Relaxed structures from a DFT study of an interstitial O2 molecule in amorphous In-Zn oxide (In:Zn = 1:3)

They can include metastable forms and reference structures, such as a clean host or a free molecule. Learned potentials proposed many of the starting structures, and made any amorphous part.

A periodic cell (In18O83Zn54, net moment 2 μB), relaxed in r2SCAN:
155
Lattice="12.2725 0 0 0 12.2725 0 0 0 12.2725" pbc="T T T"
Zn 2.07 0.536 0.142
O 0.17 9.197 0.068
O 6.9 1.617 0.218
Zn 2.27 9.368 0.286
In 9.023 1.453 0.425
O 9.643 7.64 0.407
O 0.133 12.152 0.437
Zn 3.186 3.187 0.481
Zn 5.435 5.011 0.599
O 4.671 6.812 0.606
O 9.25 10.496 0.628
O 10.942 2.326 0.899
In 10.641 4.346 0.869
O 10.529 7.223 1.148
O 0.446 4.494 1.16
O 7.359 5.285 1.186
O 1.841 7.511 1.333
Zn 8.031 9.056 1.259
Zn 5.218 11.009 1.374
O 3.861 9.595 1.533
O 2.108 1.916 1.595
Zn 5.752 2.18 1.681
O 4.56 3.717 1.804
Zn 0.001 8.607 1.927
Zn 0.375 2.616 2.204
O 8.915 0.535 2.302
O 6.953 10.51 2.289
O 5.074 0.413 2.369
Zn 1.047 5.875 2.353
In 3.767 7.477 2.424
Zn 0.283 11.833 2.379
Zn 7.075 6.657 2.454
Zn 9.66 10.941 2.517
Zn 8.011 4.159 2.839
O 9.948 4.725 2.775
Zn 3.268 1.021 2.95
O 8.388 8.123 2.879
O 11.487 10.196 2.872
Zn 7.087 0.249 2.967
O 7.083 2.562 3.141
O 2.782 5.743 3.168
O 11.928 1.152 3.285
O 12.002 7.122 3.252
Zn 3.314 10.229 3.304
O 2.106 11.697 3.277
O 5.659 7.447 3.485
Zn 10.045 0.966 3.847
In 9.866 6.767 3.776
In 3.766 4.142 3.859
In 6.688 9.269 3.906
O 2.754 8.461 4.009
O 7.927 5.72 4.093
O 0.507 3.627 4.275
O 3.951 2.126 4.423
Zn 10.887 3.952 4.353
O 9.436 11.372 4.491
Zn 1.041 7.826 4.574
O 4.83 10.055 4.64
O 6.714 0.305 4.899
In 6.179 2.466 5.046
O 5.495 4.527 4.964
Zn 0.102 1.77 5.135
Zn 6.238 6.296 5.178
Zn 1.6 11.433 5.162
O 10.301 2.286 5.253
O 10.244 8.204 5.307
In 11.025 10.253 5.266
Zn 4.996 11.887 5.284
O 0.757 9.57 5.532
O 10.316 5.368 5.596
Zn 3.771 8.517 5.598
O 12.109 12.062 5.665
Zn 1.066 4.695 5.845
O 7.524 9.51 5.781
O 2.946 4.245 5.937
Zn 8.384 4.877 5.894
Zn 8.064 11.473 5.907
O 3.234 12.193 6.025
O 0.971 6.649 6.13
Zn 11.432 7.042 6.341
O 7.688 3.164 6.419
O 5.036 7.31 6.443
In 3.227 2.216 6.568
O 7.674 6.465 6.737
O 5.27 1.793 6.928
O 1.166 1.868 6.859
Zn 4.075 5.495 6.858
Zn 5.99 9.016 6.923
In 8.87 8.283 6.99
In 9.417 2.097 7.136
O 3.277 9.162 7.409
Zn 1.27 9.369 7.352
O 10.122 10.058 7.395
Zn 0.194 0.161 7.515
O 8.315 0.304 7.524
O 5.723 10.94 7.48
Zn 10.555 5.016 7.629
O 0.169 4.529 7.699
In 3.612 11.217 7.841
Zn 6.394 3.103 7.989
O 10.364 6.981 8.015
Zn 6.336 0.481 8.103
O 5.471 4.747 8.118
O 1.526 11.19 8.182
O 10.989 1.18 8.272
O 2.919 6.064 8.447
Zn 0.975 6.246 8.421
O 9.42 3.756 8.454
O 7.281 8.501 8.46
In 6.731 6.368 8.646
In 0.665 2.753 8.76
O 2.907 3.06 8.768
O 0.645 8.281 8.751
Zn 11.173 9.197 8.809
In 3.551 7.949 9.142
In 9.725 11.88 9.082
Zn 6.475 10.194 9.227
O 4.292 0.068 9.428
O 6.588 1.832 9.5
In 4.029 4.699 9.771
O 11.544 10.904 9.801
Zn 3.13 1.557 9.933
O 8.145 10.768 9.926
O 5.093 6.72 9.964
Zn 10.506 6.666 10.047
O 4.891 9.396 9.978
O 8.174 6.426 10.118
Zn 1.133 11.441 10.079
O 1.187 1.136 10.234
Zn 10.064 3.738 10.234
O 0.216 6.201 10.3
Zn 8.358 8.469 10.309
O 10.274 8.584 10.453
O 11.923 3.265 10.552
Zn 0.572 8.042 10.796
Zn 4.164 10.909 10.874
Zn 7.015 3.018 10.98
O 2.562 8.09 10.984
O 10.017 0.428 11.145
O 5.543 4.175 11.146
Zn 5.549 0.967 11.154
Zn 0.704 4.701 11.404
Zn 5.497 7.937 11.448
Zn 11.789 1.454 11.5
O 2.688 4.684 11.522
O 10.183 5.415 11.488
O 2.406 11.059 11.533
O 8.773 3.331 11.637
Zn 8.192 5.429 11.723
O 3.773 1.583 11.759
In 11.038 10.698 11.831
Zn 7.636 10.9 11.773
O 5.793 11.409 11.835
O 7.175 8.765 11.86
Zn 2.801 6.531 12.121

A periodic cell (In18O83Zn54, net moment 2 μB), relaxed in HSE06:
155
Lattice="12.2725 0 0 0 12.2725 0 0 0 12.2725" pbc="T T T"
Zn 2.068 0.545 0.107
O 0.167 9.209 0.071
O 6.904 1.612 0.222
Zn 2.279 9.371 0.27
In 9.017 1.459 0.431
O 9.653 7.606 0.422
O 0.129 12.162 0.426
Zn 3.202 3.182 0.474
Zn 5.435 5.016 0.603
O 4.67 6.82 0.612
O 9.261 10.498 0.628
O 10.925 2.334 0.888
In 10.645 4.339 0.878
O 10.575 7.209 1.066
O 0.436 4.499 1.167
O 7.354 5.281 1.192
O 1.847 7.521 1.336
Zn 8.008 9.1 1.278
Zn 5.228 11.014 1.381
O 3.864 9.598 1.535
O 2.11 1.911 1.578
Zn 5.764 2.178 1.696
O 4.566 3.712 1.801
Zn 0.035 8.645 1.945
Zn 0.388 2.621 2.199
O 8.922 0.536 2.3
O 6.948 10.507 2.323
O 5.079 0.414 2.377
Zn 1.049 5.888 2.353
In 3.763 7.479 2.424
Zn 0.296 11.859 2.378
Zn 7.093 6.659 2.461
Zn 9.682 10.95 2.518
Zn 8.001 4.171 2.842
O 9.948 4.738 2.769
Zn 3.269 1.025 2.942
O 8.405 8.111 2.861
O 11.506 10.221 2.87
Zn 7.098 0.246 2.984
O 2.799 5.733 3.143
O 7.095 2.558 3.153
O 11.985 7.136 3.236
O 11.929 1.172 3.284
Zn 3.311 10.219 3.301
O 2.115 11.697 3.282
O 5.66 7.45 3.474
In 9.863 6.764 3.801
Zn 10.054 0.962 3.854
In 3.786 4.152 3.855
In 6.678 9.254 3.914
O 2.744 8.453 4.005
O 7.934 5.726 4.102
O 0.495 3.634 4.299
O 3.939 2.142 4.415
Zn 10.876 3.954 4.357
O 9.45 11.369 4.497
Zn 1.022 7.836 4.577
O 4.827 10.044 4.644
O 6.716 0.306 4.912
O 5.517 4.51 4.932
In 6.185 2.462 5.044
Zn 0.088 1.784 5.146
Zn 6.225 6.288 5.176
Zn 1.594 11.437 5.161
O 10.288 2.287 5.261
O 10.244 8.2 5.308
In 11.022 10.259 5.292
Zn 5.003 11.87 5.293
O 0.744 9.577 5.54
O 10.306 5.363 5.601
Zn 3.756 8.523 5.599
O 12.111 12.072 5.665
O 7.525 9.491 5.771
O 2.967 4.254 5.934
Zn 1.083 4.707 5.852
Zn 8.373 4.879 5.907
Zn 8.071 11.461 5.91
O 3.237 12.191 6.027
O 0.96 6.658 6.122
O 7.681 3.159 6.424
Zn 11.423 7.042 6.361
O 5.021 7.311 6.427
In 3.228 2.223 6.54
O 7.654 6.467 6.744
O 5.256 1.797 6.91
O 1.181 1.88 6.877
Zn 4.057 5.511 6.891
Zn 5.999 9 6.919
In 8.871 8.267 6.987
In 9.406 2.086 7.134
O 3.277 9.158 7.426
Zn 1.272 9.369 7.362
O 10.116 10.036 7.371
Zn 0.191 0.177 7.516
O 8.31 0.304 7.526
O 5.713 10.928 7.478
Zn 10.576 4.992 7.622
O 0.194 4.538 7.713
In 3.603 11.212 7.828
Zn 6.366 3.104 7.977
O 10.345 6.949 8.012
Zn 6.331 0.482 8.084
O 5.469 4.759 8.13
O 1.523 11.192 8.176
O 10.96 1.155 8.264
O 9.444 3.734 8.444
Zn 0.972 6.259 8.447
O 2.918 6.08 8.473
O 7.287 8.491 8.456
In 6.733 6.365 8.654
O 0.607 8.286 8.742
In 0.716 2.78 8.768
O 2.926 3.075 8.778
Zn 11.139 9.212 8.823
In 9.713 11.903 9.105
In 3.563 7.954 9.154
Zn 6.475 10.177 9.215
O 4.282 0.046 9.409
O 6.552 1.828 9.491
In 4.037 4.71 9.785
O 11.523 10.919 9.82
Zn 3.148 1.549 9.914
O 8.135 10.79 9.906
O 5.097 6.727 9.959
Zn 10.507 6.655 10.05
O 4.896 9.389 9.987
O 8.153 6.405 10.129
Zn 1.125 11.45 10.068
O 1.199 1.143 10.221
Zn 10.07 3.705 10.234
O 0.213 6.209 10.321
Zn 8.361 8.438 10.315
O 10.268 8.565 10.445
O 11.94 3.259 10.537
Zn 0.562 8.059 10.786
Zn 4.167 10.911 10.863
Zn 6.994 2.994 10.971
O 2.555 8.093 10.972
O 5.552 4.193 11.144
O 9.996 0.439 11.154
Zn 5.552 0.948 11.166
Zn 0.702 4.701 11.409
Zn 11.775 1.454 11.488
O 2.691 4.693 11.523
O 10.184 5.385 11.495
Zn 5.506 7.939 11.451
O 2.406 11.061 11.519
O 8.755 3.317 11.616
O 3.78 1.584 11.741
Zn 8.19 5.378 11.716
Zn 7.645 10.884 11.748
In 11.044 10.706 11.843
O 5.796 11.396 11.84
O 7.188 8.762 11.867
Zn 2.809 6.544 12.119

A periodic cell (In18O81Zn54), relaxed in r2SCAN:
153
Lattice="12.2725 0 0 0 12.2725 0 0 0 12.2725" pbc="T T T"
Zn 2.091 0.522 0.123
O 9.883 6.394 0.145
O 0.164 9.21 0.101
O 7.004 1.835 0.213
Zn 2.278 9.348 0.253
Zn 3.212 3.153 0.438
O 0.129 12.19 0.439
In 9.071 1.537 0.45
Zn 5.381 5 0.638
O 4.667 6.815 0.578
O 9.397 10.139 0.647
Zn 9.143 8.154 0.682
In 10.543 4.548 0.844
O 10.922 2.493 0.852
O 0.373 4.556 1.143
O 7.262 5.235 1.233
O 1.898 7.532 1.304
Zn 5.242 11.074 1.421
O 2.071 1.935 1.529
O 3.898 9.631 1.499
Zn 5.763 2.212 1.689
O 4.513 3.699 1.815
Zn 12.175 8.665 1.922
Zn 0.316 2.654 2.127
O 8.981 0.468 2.227
Zn 1.069 5.935 2.288
O 7.061 10.683 2.268
O 5.044 0.48 2.372
Zn 7.171 6.75 2.369
In 3.799 7.508 2.408
Zn 0.241 11.831 2.391
Zn 9.428 10.741 2.514
O 8.62 8.072 2.618
O 9.93 4.684 2.823
Zn 3.22 1.062 2.92
Zn 7.975 4.184 2.883
O 11.449 10.227 2.915
Zn 7.152 0.33 2.995
O 2.784 5.773 3.15
O 11.964 7.15 3.136
O 11.938 1.19 3.244
O 7.108 2.531 3.152
Zn 3.299 10.25 3.258
O 2.089 11.716 3.268
O 5.729 7.506 3.405
In 6.752 9.322 3.745
Zn 10.075 0.884 3.797
In 9.884 6.741 3.753
In 3.728 4.161 3.87
O 2.751 8.488 3.984
O 7.914 5.774 4.092
O 0.514 3.617 4.331
O 3.905 2.136 4.431
Zn 10.882 3.918 4.367
Zn 1.024 7.849 4.516
O 9.382 11.344 4.484
O 4.856 10.065 4.558
O 6.694 0.326 4.914
O 5.503 4.528 4.895
In 6.152 2.475 5.048
Zn 0.105 1.769 5.117
Zn 6.232 6.312 5.119
O 10.284 2.224 5.211
In 11.021 10.257 5.224
Zn 1.597 11.419 5.161
Zn 4.959 11.899 5.172
O 10.265 8.204 5.273
O 10.324 5.351 5.61
Zn 3.779 8.565 5.571
O 0.757 9.571 5.55
O 12.105 12.075 5.647
O 7.508 9.456 5.687
Zn 1.067 4.724 5.861
Zn 8.392 4.874 5.875
Zn 8.011 11.435 5.912
O 2.957 4.27 5.972
O 3.241 12.179 6.011
O 0.969 6.669 6.051
Zn 11.445 7.051 6.348
O 7.678 3.158 6.393
O 5.022 7.309 6.382
In 3.221 2.221 6.564
O 7.671 6.455 6.726
O 1.162 1.861 6.894
Zn 4.058 5.55 6.883
In 8.877 8.266 6.931
Zn 6.011 8.995 6.883
O 5.258 1.806 6.956
In 9.383 2.013 7.066
O 3.286 9.147 7.431
Zn 1.264 9.332 7.378
O 10.091 10.046 7.414
Zn 0.15 0.157 7.518
O 5.74 10.877 7.521
O 8.245 0.252 7.551
Zn 10.556 5.059 7.662
O 0.193 4.571 7.753
In 3.621 11.21 7.824
Zn 6.415 3.112 7.984
O 10.364 7.015 7.999
Zn 6.28 0.492 8.142
O 5.484 4.758 8.106
O 1.524 11.188 8.167
O 10.91 1.115 8.278
O 9.434 3.7 8.351
O 2.894 6.083 8.508
Zn 0.929 6.256 8.524
O 7.301 8.492 8.451
In 6.801 6.344 8.642
In 0.761 2.786 8.774
O 2.958 3.047 8.791
O 0.618 8.233 8.773
Zn 11.126 9.132 8.825
In 9.663 11.817 9.112
In 3.592 7.968 9.187
Zn 6.48 10.213 9.271
O 4.376 0.049 9.404
O 6.676 1.89 9.539
In 4.063 4.713 9.768
O 11.537 10.894 9.813
O 5.165 6.725 9.94
Zn 3.224 1.539 9.951
Zn 10.064 3.391 10.064
O 8.34 6.271 10.057
O 4.94 9.372 10.119
O 8.14 10.691 10.096
Zn 1.132 11.457 10.058
Zn 8.396 8.57 10.186
O 1.247 1.161 10.261
Zn 10.332 6.607 10.258
O 12.237 6.147 10.417
O 11.913 3.271 10.527
O 10.29 8.556 10.516
Zn 0.461 8.013 10.834
O 2.472 8.047 10.946
Zn 4.237 10.958 10.937
Zn 7.116 3.174 10.968
O 10.018 0.514 11.148
Zn 5.724 0.985 11.2
O 5.553 4.209 11.159
Zn 0.706 4.675 11.439
Zn 11.819 1.48 11.525
O 2.674 4.671 11.5
Zn 5.604 7.895 11.472
O 2.428 11.058 11.503
O 8.943 3.662 11.591
O 3.886 1.543 11.766
Zn 8.094 5.62 11.817
In 11.057 10.744 11.843
O 7.396 8.451 11.919
O 5.904 11.414 11.885
Zn 2.814 6.528 12.109
Zn 7.608 10.49 12.105

A periodic cell (In18O83Zn54, charge -1, net moment 1 μB), relaxed in r2SCAN:
155
Lattice="12.2725 0 0 0 12.2725 0 0 0 12.2725" pbc="T T T"
Zn 2.019 0.534 0.088
O 0.137 9.191 0.111
O 6.862 1.626 0.277
Zn 2.236 9.345 0.318
In 9.015 1.544 0.424
Zn 3.185 3.194 0.43
O 0.078 12.176 0.442
O 9.415 7.356 0.497
Zn 5.438 4.993 0.617
O 4.689 6.796 0.611
O 9.249 10.517 0.625
O 10.916 2.48 0.852
In 10.684 4.556 0.937
O 0.486 4.54 1.164
O 7.346 5.269 1.211
Zn 8.262 8.904 1.179
O 10.438 7.021 1.283
O 1.891 7.494 1.301
Zn 5.249 11.025 1.433
O 2.053 1.941 1.527
O 3.879 9.602 1.521
Zn 5.692 2.138 1.738
O 4.522 3.697 1.813
Zn 11.99 8.557 1.897
Zn 0.303 2.617 2.104
O 8.964 0.619 2.297
Zn 1.085 5.931 2.346
O 7.033 10.638 2.317
In 3.778 7.493 2.418
Zn 0.198 11.818 2.374
O 4.978 0.375 2.528
Zn 7.065 6.67 2.459
Zn 9.526 10.966 2.529
O 9.928 4.682 2.844
Zn 3.129 1.076 2.909
Zn 7.995 4.153 2.856
O 8.351 8.155 2.928
O 11.37 10.209 2.886
Zn 7.167 0.323 3.016
O 7.044 2.563 3.165
O 2.794 5.781 3.213
O 2.036 11.7 3.242
O 11.931 1.188 3.265
O 12.017 7.124 3.282
Zn 3.246 10.234 3.253
O 5.656 7.48 3.483
In 9.855 6.776 3.75
Zn 10.067 0.978 3.875
In 3.747 4.153 3.865
In 6.691 9.324 3.865
O 2.746 8.483 4.005
O 7.913 5.727 4.105
O 0.526 3.648 4.326
O 3.897 2.128 4.416
Zn 10.911 3.971 4.395
O 9.374 11.424 4.516
Zn 1.04 7.856 4.581
O 4.814 10.111 4.566
Zn 4.844 12.056 4.837
O 6.673 0.359 4.917
O 5.482 4.549 4.964
Zn 0.118 1.799 5.12
In 6.176 2.507 5.091
Zn 1.559 11.442 5.142
Zn 6.244 6.324 5.173
In 10.974 10.272 5.25
O 10.305 2.303 5.271
O 10.221 8.213 5.295
O 0.722 9.598 5.526
O 10.315 5.389 5.622
Zn 3.806 8.578 5.566
O 12.07 12.089 5.636
O 7.503 9.519 5.769
Zn 1.075 4.737 5.867
Zn 8.395 4.901 5.916
Zn 7.973 11.488 5.931
O 3.22 12.213 5.931
O 2.954 4.269 5.953
O 0.963 6.691 6.156
Zn 11.412 7.058 6.331
O 7.683 3.192 6.447
O 5.039 7.341 6.423
In 3.211 2.238 6.569
Zn 4.094 5.531 6.848
O 7.666 6.479 6.754
O 1.161 1.864 6.863
Zn 5.997 9.037 6.939
O 5.246 1.837 6.952
In 8.86 8.299 6.991
In 9.414 2.103 7.141
Zn 1.279 9.397 7.339
O 3.294 9.192 7.39
O 10.109 10.068 7.387
Zn 0.166 0.157 7.494
O 8.296 0.326 7.54
O 5.766 10.928 7.551
O 0.185 4.551 7.712
Zn 10.572 5.04 7.666
In 3.656 11.262 7.733
Zn 6.386 3.118 8.026
O 10.367 7.006 8.028
Zn 6.312 0.492 8.095
O 5.476 4.77 8.128
O 1.551 11.229 8.133
O 10.981 1.175 8.272
O 9.439 3.756 8.45
O 2.925 6.104 8.427
Zn 0.977 6.296 8.411
O 7.288 8.514 8.475
In 6.741 6.387 8.673
In 0.676 2.754 8.752
O 2.904 3.062 8.766
O 0.652 8.336 8.758
Zn 11.156 9.213 8.81
In 3.557 7.986 9.142
In 9.696 11.907 9.112
Zn 6.481 10.198 9.277
O 4.253 0.045 9.408
O 6.556 1.827 9.521
In 4.001 4.727 9.755
O 11.539 10.936 9.796
Zn 3.142 1.555 9.925
O 5.086 6.728 9.971
O 4.899 9.392 10.026
O 8.139 10.791 9.99
Zn 1.147 11.435 10.031
Zn 10.517 6.7 10.082
Zn 10.059 3.678 10.243
O 8.167 6.451 10.154
O 1.205 1.121 10.256
O 0.241 6.237 10.287
Zn 8.369 8.48 10.352
O 11.947 3.247 10.519
O 10.282 8.613 10.473
Zn 0.569 8.072 10.807
Zn 4.13 10.912 10.876
Zn 6.943 3.049 11.001
O 2.559 8.099 10.977
O 10 0.487 11.147
Zn 5.551 0.966 11.17
O 5.432 4.132 11.174
Zn 0.67 4.712 11.379
O 10.26 5.317 11.385
Zn 11.766 1.479 11.496
O 2.657 4.688 11.491
Zn 5.494 7.945 11.466
O 2.363 11.031 11.534
O 8.693 3.357 11.592
O 3.766 1.556 11.763
Zn 8.284 5.482 11.777
In 11.022 10.701 11.819
Zn 7.585 10.88 11.849
O 7.16 8.793 11.888
O 5.745 11.423 11.875
Zn 2.814 6.526 12.101

A periodic cell (In18O83Zn54, charge -1, net moment 1 μB), relaxed in HSE06:
155
Lattice="12.2725 0 0 0 12.2725 0 0 0 12.2725" pbc="T T T"
Zn 2.023 0.538 0.06
O 0.139 9.206 0.113
O 6.869 1.627 0.28
Zn 2.244 9.347 0.308
In 9.012 1.557 0.432
Zn 3.196 3.189 0.426
O 0.077 12.189 0.438
O 9.392 7.304 0.536
Zn 5.434 4.995 0.619
O 4.692 6.806 0.616
O 9.265 10.516 0.62
O 10.906 2.493 0.844
In 10.694 4.558 0.938
O 0.481 4.543 1.165
O 7.334 5.261 1.22
O 10.457 7.029 1.227
Zn 8.278 8.915 1.178
O 1.903 7.496 1.298
Zn 5.266 11.022 1.44
O 2.059 1.929 1.513
O 3.883 9.603 1.524
Zn 5.704 2.14 1.75
O 4.524 3.691 1.811
Zn 11.978 8.582 1.903
Zn 0.305 2.599 2.074
O 8.965 0.623 2.295
Zn 1.089 5.944 2.34
O 7.044 10.624 2.337
In 3.776 7.493 2.416
Zn 0.209 11.832 2.379
O 4.989 0.374 2.531
Zn 7.077 6.667 2.468
Zn 9.529 10.976 2.53
O 9.93 4.703 2.832
Zn 3.136 1.072 2.908
Zn 7.987 4.162 2.854
O 8.361 8.143 2.923
O 11.371 10.229 2.885
Zn 7.171 0.315 3.03
O 7.054 2.558 3.176
O 2.81 5.769 3.191
O 2.045 11.694 3.249
O 11.931 1.202 3.264
O 12.002 7.133 3.271
Zn 3.251 10.223 3.253
O 5.656 7.483 3.477
In 9.851 6.769 3.774
Zn 10.076 0.971 3.88
In 3.764 4.16 3.863
In 6.694 9.307 3.865
O 2.742 8.474 4.002
O 7.919 5.728 4.113
O 3.879 2.143 4.41
O 0.51 3.655 4.363
Zn 10.898 3.972 4.394
O 9.386 11.424 4.524
Zn 1.024 7.866 4.578
O 4.821 10.098 4.567
O 6.677 0.361 4.929
O 5.501 4.532 4.935
Zn 4.859 12.034 4.867
Zn 0.104 1.814 5.131
In 6.183 2.502 5.088
Zn 1.555 11.446 5.143
Zn 6.231 6.316 5.171
O 10.287 2.305 5.276
O 10.221 8.209 5.292
In 10.972 10.276 5.265
O 0.709 9.604 5.53
O 10.305 5.385 5.625
Zn 3.798 8.577 5.565
O 12.072 12.098 5.634
O 7.507 9.505 5.758
Zn 1.089 4.752 5.878
Zn 8.384 4.902 5.927
Zn 7.984 11.48 5.936
O 3.225 12.209 5.938
O 2.972 4.279 5.952
O 0.953 6.704 6.152
Zn 11.402 7.058 6.346
O 5.03 7.342 6.416
In 3.21 2.246 6.545
O 7.675 3.186 6.452
O 7.651 6.483 6.76
O 5.231 1.841 6.933
O 1.175 1.874 6.885
Zn 4.077 5.546 6.88
Zn 6.01 9.028 6.932
In 8.863 8.284 6.985
In 9.403 2.092 7.138
Zn 1.278 9.394 7.344
O 3.289 9.186 7.403
O 10.108 10.041 7.36
Zn 0.16 0.173 7.494
O 8.287 0.327 7.546
O 5.753 10.917 7.546
O 0.207 4.562 7.727
Zn 10.589 5.017 7.657
In 3.645 11.251 7.728
Zn 6.358 3.117 8.013
O 10.351 6.976 8.026
Zn 6.299 0.492 8.082
O 5.475 4.782 8.138
O 1.543 11.228 8.126
O 10.949 1.149 8.265
O 9.461 3.733 8.439
Zn 0.974 6.313 8.432
O 2.924 6.118 8.453
O 7.299 8.507 8.472
In 6.74 6.389 8.676
In 0.725 2.784 8.759
O 2.923 3.078 8.773
O 0.615 8.345 8.753
Zn 11.124 9.232 8.824
In 9.681 11.939 9.143
In 3.57 7.991 9.151
Zn 6.485 10.186 9.263
O 4.244 0.029 9.386
O 6.522 1.827 9.515
In 4.01 4.737 9.767
O 11.513 10.951 9.818
Zn 3.156 1.548 9.907
O 5.089 6.737 9.964
O 4.902 9.39 10.027
O 8.129 10.819 9.974
Zn 1.137 11.443 10.02
Zn 10.526 6.693 10.087
O 1.213 1.129 10.243
Zn 10.063 3.662 10.242
O 8.14 6.428 10.161
O 0.242 6.247 10.306
Zn 8.371 8.445 10.354
O 11.962 3.247 10.504
O 10.275 8.597 10.467
Zn 0.566 8.088 10.802
Zn 4.135 10.917 10.867
Zn 6.933 3.031 10.993
O 2.557 8.106 10.964
O 9.983 0.509 11.16
Zn 5.556 0.953 11.184
O 5.445 4.152 11.168
Zn 0.676 4.713 11.381
O 10.258 5.299 11.389
Zn 11.757 1.482 11.481
O 2.665 4.695 11.491
Zn 5.501 7.949 11.467
O 2.363 11.031 11.518
O 8.684 3.35 11.582
O 3.772 1.56 11.744
Zn 8.278 5.442 11.774
In 11.035 10.715 11.835
Zn 7.591 10.862 11.829
O 7.171 8.794 11.886
O 5.747 11.415 11.879
Zn 2.828 6.539 12.096

A periodic cell (In18O83Zn54, charge -2), relaxed in r2SCAN:
155
Lattice="12.2725 0 0 0 12.2725 0 0 0 12.2725" pbc="T T T"
Zn 2.004 0.519 0.063
O 0.142 9.177 0.105
O 6.856 1.663 0.311
Zn 2.239 9.336 0.319
In 9.016 1.603 0.44
Zn 3.165 3.19 0.4
O 0.056 12.162 0.432
Zn 5.411 4.973 0.628
O 4.683 6.787 0.596
O 9.297 7.156 0.551
O 9.248 10.474 0.614
O 10.917 2.54 0.823
In 10.71 4.652 1.01
Zn 8.402 8.763 1.078
O 0.515 4.543 1.174
O 7.276 5.214 1.251
O 1.917 7.487 1.288
O 2.024 1.933 1.486
O 10.429 6.929 1.47
O 3.895 9.613 1.51
Zn 5.257 11.063 1.46
Zn 5.645 2.114 1.763
O 4.477 3.676 1.818
Zn 11.903 8.472 1.854
Zn 0.272 2.602 2.052
O 9.016 0.637 2.288
Zn 1.117 5.935 2.354
Zn 7.097 6.705 2.419
In 3.797 7.503 2.407
O 7.038 10.773 2.361
Zn 0.155 11.78 2.364
Zn 9.438 10.93 2.525
O 4.888 0.383 2.564
Zn 3.051 1.095 2.909
Zn 7.954 4.141 2.864
O 9.894 4.56 2.888
O 8.315 8.235 2.929
O 11.32 10.177 2.866
Zn 7.236 0.393 3.072
O 7.01 2.536 3.187
O 2.82 5.802 3.236
Zn 3.235 10.241 3.233
O 2 11.686 3.228
O 11.954 1.183 3.251
O 12.076 7.101 3.317
O 5.669 7.498 3.462
In 9.851 6.779 3.651
In 6.702 9.363 3.835
Zn 10.104 0.948 3.883
In 3.743 4.155 3.873
O 2.763 8.492 3.998
O 7.922 5.753 4.09
O 3.858 2.133 4.425
O 0.543 3.645 4.361
Zn 10.924 3.953 4.42
O 4.819 10.13 4.537
O 9.354 11.424 4.516
Zn 1.07 7.852 4.595
Zn 4.825 12.09 4.738
O 6.664 0.377 4.95
O 5.491 4.556 4.958
Zn 0.136 1.792 5.112
In 6.168 2.513 5.125
Zn 6.256 6.344 5.139
Zn 1.555 11.438 5.136
O 10.206 8.181 5.243
In 10.963 10.245 5.209
O 10.322 2.273 5.284
Zn 3.843 8.604 5.544
O 0.721 9.596 5.514
O 10.322 5.356 5.648
O 12.058 12.077 5.617
O 7.501 9.516 5.764
Zn 1.084 4.739 5.891
Zn 8.407 4.915 5.899
O 3.227 12.208 5.904
O 2.969 4.279 5.969
Zn 7.962 11.483 5.953
O 0.96 6.697 6.189
Zn 11.386 7.021 6.273
O 5.052 7.346 6.403
O 7.689 3.207 6.452
In 3.207 2.239 6.573
Zn 4.125 5.543 6.841
O 7.666 6.475 6.761
O 1.165 1.844 6.864
Zn 6.019 9.025 6.946
O 5.242 1.851 6.979
In 8.873 8.284 6.968
In 9.419 2.111 7.143
Zn 1.288 9.403 7.321
O 10.12 10.045 7.33
O 3.305 9.196 7.374
Zn 0.145 0.138 7.478
O 8.293 0.338 7.556
O 5.787 10.919 7.556
O 0.193 4.541 7.723
Zn 10.579 5.045 7.7
In 3.674 11.265 7.704
Zn 6.406 3.121 8.048
O 10.386 7.01 8.024
Zn 6.301 0.492 8.124
O 5.491 4.771 8.137
O 1.561 11.238 8.114
O 10.986 1.177 8.272
O 2.935 6.117 8.411
Zn 0.978 6.323 8.383
O 9.442 3.749 8.467
O 7.314 8.506 8.486
In 0.681 2.738 8.746
In 6.776 6.373 8.696
O 2.907 3.054 8.76
O 0.668 8.379 8.763
Zn 11.152 9.231 8.778
In 3.57 7.995 9.133
In 9.678 11.958 9.156
Zn 6.5 10.189 9.284
O 4.271 0.046 9.383
O 6.575 1.838 9.546
In 3.985 4.736 9.742
O 11.525 10.967 9.782
Zn 3.16 1.55 9.921
O 5.1 6.731 9.96
O 4.903 9.402 10.022
O 8.124 10.836 10.011
Zn 1.147 11.427 10.011
Zn 10.532 6.729 10.136
O 8.195 6.423 10.188
O 1.228 1.106 10.265
Zn 10.065 3.673 10.265
O 0.27 6.261 10.257
Zn 8.38 8.455 10.365
O 10.284 8.65 10.438
O 11.959 3.219 10.502
Zn 0.592 8.09 10.789
Zn 4.14 10.928 10.873
Zn 6.928 3.101 11.024
O 2.582 8.097 10.971
O 9.982 0.524 11.163
Zn 5.577 0.987 11.19
O 5.366 4.105 11.184
Zn 0.618 4.723 11.366
O 10.376 5.279 11.379
Zn 11.761 1.48 11.503
O 2.624 4.682 11.467
Zn 5.486 7.944 11.465
O 2.362 11.016 11.517
O 8.673 3.41 11.6
O 3.773 1.541 11.761
In 11.017 10.673 11.804
Zn 8.368 5.534 11.875
O 7.146 8.804 11.87
Zn 7.567 10.851 11.885
O 5.737 11.442 11.893
Zn 2.806 6.51 12.088
